Relaxed point defects in ZnSnP4O12 (C2/c)

Each is one defect in a periodic cell, named by the atoms that it adds and removes. Nearby atoms may have rearranged, and its site needn't be the most stable one. Unless it was free, the lattice is the bulk crystal's, which may come from another functional.

Sn in place of one Zn atom (O72P24Sn7Zn5, charge +1, atomic moments summing to 0.9 μB), loosely relaxed in r2SCAN:
108
Lattice="-5.4292 0 9.179 7.0162 0 9.3355 -6.2227 12.8014 -0.0782" pbc="T T T"
Sn -2.944 6.275 0.105
O -1.211 2.984 0.772
O -3.308 7.855 1.698
Sn -1.457 4.421 2.275
O -5.533 8.847 2.485
P -4.106 8.506 2.766
O -5.478 12.233 2.805
O -3.34 9.847 3.192
O -1.545 3.036 3.84
O -1.985 6.357 4.123
O -4.12 7.673 4.136
P -2.533 10.615 4.356
Sn 0.263 6.235 4.482
Sn -5.869 10.574 4.542
P -2.443 2.094 4.584
O -1.536 9.466 4.857
P -3.178 6.696 4.968
O -1.441 1.075 5.244
O 2.471 1.081 5.519
O -4.007 5.609 5.502
O -3.472 10.972 5.467
O -3.41 2.638 5.57
O -8.659 11.714 5.931
O -0.079 7.804 5.96
O -6.17 12.21 6.09
O -2.63 7.631 6.16
P -1.356 8.605 6.176
O 0.327 4.934 6.344
P -7.55 12.787 6.315
O -6.832 9.403 6.361
Zn -4.072 4.148 6.891
Zn -4.074 12.517 6.878
O -1.878 4.122 7.385
O -1.365 9.385 7.415
P -0.416 4.346 7.479
O -5.51 7.664 7.581
P -6.793 8.622 7.599
O -1.956 12.219 7.613
O -1.647 0.501 7.728
O 0.277 2.942 7.847
O -8.06 7.805 7.836
O -4.738 2.638 8.248
O -4.179 5.612 8.261
O -4.679 10.976 8.263
O 1.816 1.07 8.41
O 1.828 6.8 8.474
O 5.767 1.03 8.697
O -0.141 5.187 8.81
P -4.974 6.729 8.78
O -6.605 9.482 8.915
P 0.968 2.108 9.019
P 1.058 10.751 8.964
P -5.708 2.071 9.217
Sn -2.26 10.613 9.222
Sn -2.25 2.205 9.3
P 0.753 6.329 9.431
P -5.595 10.631 9.398
O -10.342 11.711 9.541
O -6.181 6.432 9.626
O -4.009 7.687 9.599
O 1.886 3.199 9.722
O -0.083 10.463 9.906
O -0.124 1.689 9.984
O -0.154 7.326 10.03
O -6.395 11.672 10.054
O -4.956 1.189 10.303
O -4.766 9.869 10.543
O 1.567 5.539 10.565
P -10.3 12.754 10.751
O -2.652 0.462 10.87
P -4.013 8.519 10.976
O -2.653 12.3 10.951
O -1.974 3.601 11.111
P 1.868 4.044 11.088
O -2.58 8.856 11.236
O -4.442 4.101 11.536
Zn -0.554 0.171 11.559
O 3.253 4.018 11.631
Zn -0.561 8.507 11.559
O 0.758 3.624 11.968
P -3.04 4.063 12.025
O -4.81 7.877 12.039
O 1.527 0.485 12.242
P -3.269 12.78 12.196
O -2.635 5.539 12.548
O 3.825 1.199 12.844
O -7.153 11.658 12.891
O -0.928 7.318 13.085
O -1.007 1.709 13.152
O -1.033 10.451 13.166
O -3.029 3.213 13.392
O -3.228 11.698 13.368
P -1.843 6.329 13.69
Sn 1.113 2.236 13.802
P -2.113 2.129 14.102
P -2.176 10.75 14.105
O -0.953 5.193 14.335
O -2.902 6.808 14.655
O -2.93 9.647 14.728
O -1.445 2.963 15.293
O 0.569 0.551 15.373
P -0.708 4.342 15.661
O 0.746 4.078 15.757
Zn -3.291 8.249 16.127
P -5.998 12.792 16.605
O -1.424 4.948 16.812
O -4.904 11.693 16.962
O -3.617 9.641 17.531
